Relaxed structures from a DFT study of the aqueous cleavage of the Si-O bond of Si(OH)3-OHf(OH)3 (a cluster model of a silicate of Hf) by water; 3 further explicit waters

They can include metastable forms and fragments. Learned potentials proposed many of the starting structures.

The reactants' complex (14 H, 1 Hf, 11 O and 1 Si atoms, singlet), relaxed in B3LYP-D4 in a continuum of water:
27
pbc="F F F"
O -2.731 -0.676 -1.926
Hf -1.14 -0.997 -0.732
O -1.638 -2.901 -0.272
O -0.785 1.283 -1.031
O 0.235 -0.691 0.771
Si 0.685 0.052 2.114
O 1.321 -0.927 3.274
O -0.717 0.74 2.69
O 1.86 1.162 1.884
O 2.685 -0.165 -2.002
O -2.544 -0.185 0.938
O 1.78 1.979 -0.697
O 0.3 -1.371 -2.137
H -3.338 0.058 -2.078
H -1.063 -3.491 0.233
H 0.146 1.628 -0.947
H 0.74 -1.598 3.661
H -0.732 1.174 3.556
H 1.899 1.559 0.978
H -2.062 0.255 1.681
H 1.82 -0.661 -2.062
H 3.254 -0.713 -1.441
H -3.256 0.415 0.667
H 0.073 -1.646 -3.036
H 2.143 2.81 -1.039
H 2.216 1.239 -1.208
H -1.153 1.667 -1.841

The products' complex (14 H, 1 Hf, 11 O and 1 Si atoms, singlet), relaxed in B3LYP-D4 in a continuum of water:
27
pbc="F F F"
O -0.596 1.628 1.457
Hf -1.443 -0.136 0.857
O -3.275 0.597 0.502
O -0.789 0.457 -1.292
O -2.236 -1.922 -0.375
Si 2.549 1.496 -0.13
O 1.952 2.239 1.186
O 2.622 -0.121 -0.018
O 1.575 1.791 -1.447
O 4.043 2.128 -0.329
O 0.373 -1.232 0.736
O 0.054 -2.728 -1.482
O -1.811 -1.011 2.637
H -1.113 2.447 1.436
H -4.088 0.408 0.02
H 0.057 0.963 -1.401
H 0.98 2.045 1.358
H 1.771 -0.587 0.265
H 1.41 2.715 -1.691
H 0.335 -3.647 -1.362
H 4.592 1.809 -1.061
H -2.98 -1.749 -0.973
H 0.57 -1.801 1.495
H 0.358 -2.244 -0.668
H -2.643 -0.907 3.119
H -1.522 -2.364 -0.912
H -0.744 -0.276 -1.927

An intermediate (14 H, 1 Hf, 11 O and 1 Si atoms, singlet), relaxed in B3LYP-D4 in a continuum of water:
27
pbc="F F F"
O 2.72 0.465 0.255
Hf 1.549 -1.19 0.056
O 2.278 -1.982 -1.63
O -0.275 -2.542 -0.145
O 0.177 0.252 -0.883
Si -0.57 1.935 -0.53
O -1.335 3.472 -0.277
O -1.212 1.817 -2.079
O 0.942 2.502 -0.131
O -1.435 1.145 0.726
O 2.441 -2.419 1.347
O -2.58 -1.295 0.154
O 0.294 -0.512 1.863
H 3.296 0.604 1.019
H 2.136 -1.696 -2.542
H -0.297 -3.118 -0.925
H -0.947 3.991 0.44
H -1.75 2.586 -2.316
H 1.651 1.82 -0.035
H -2.266 -0.374 0.322
H -2.014 1.743 1.223
H -0.385 -0.207 -1.526
H 2.405 -2.547 2.303
H -0.083 -1.197 2.436
H -0.449 0.099 1.602
H -3.108 -1.241 -0.657
H -1.182 -2.112 -0.069

An intermediate (14 H, 1 Hf, 11 O and 1 Si atoms, singlet), relaxed in B3LYP-D4 in a continuum of water:
27
pbc="F F F"
O -3.466 0.974 1.507
Hf -1.956 0.068 0.542
O -1.686 -1.492 1.808
O -1.446 1.731 -0.682
O -0.043 -0.805 -0.523
Si 1.394 -0.22 -1.247
O 2.312 -1.3 -0.25
O 2.118 1.141 -0.622
O 1.847 -0.84 -2.725
O 0.264 0.936 -2.24
O -3.027 -0.873 -0.883
O 1.727 -0.649 2.355
O -0.319 0.978 1.878
H -3.933 1.759 1.186
H -0.95 -1.641 2.417
H -0.52 1.36 -1.612
H 3.273 -1.249 -0.355
H 1.867 1.981 -1.031
H 2.433 -1.609 -2.673
H 1.459 -1.449 2.832
H -0.16 0.521 -3.008
H 0.132 -1.609 -0.006
H -2.661 -1.504 -1.517
H 0.447 0.369 2.104
H 0.078 1.81 1.579
H 1.992 -0.959 1.452
H -1.173 2.57 -0.286
